Relaxed crystal structures

PdTe2 (P-3m1), relaxed in optB86b-vdW:
{"group": "P-3m1", "cell": {"a": 4.071, "c": 5.153}, "sites": [["Pd", "1a", 0, 0, 0], ["Te", "2d", "1/3", "2/3", 0.2672]]}

Ca4Se3 (R-3m), relaxed in optB86b-vdW:
{"group": "R-3m", "cell": {"a": 4.125, "c": 40.376}, "sites": [["Ca", "6c", 0, 0, 0.1279], ["Ca", "6c", 0, 0, 0.3757], ["Se", "3a", 0, 0, 0], ["Se", "6c", 0, 0, 0.2481]]}

Ca4Se3 (Pm-3m), relaxed in optB86b-vdW:
{"group": "Pm-3m", "cell": {"a": 5.861}, "sites": [["Ca", "1a", 0, 0, 0], ["Ca", "3c", 0, 0.5, 0.5], ["Se", "3d", 0.5, 0, 0]]}
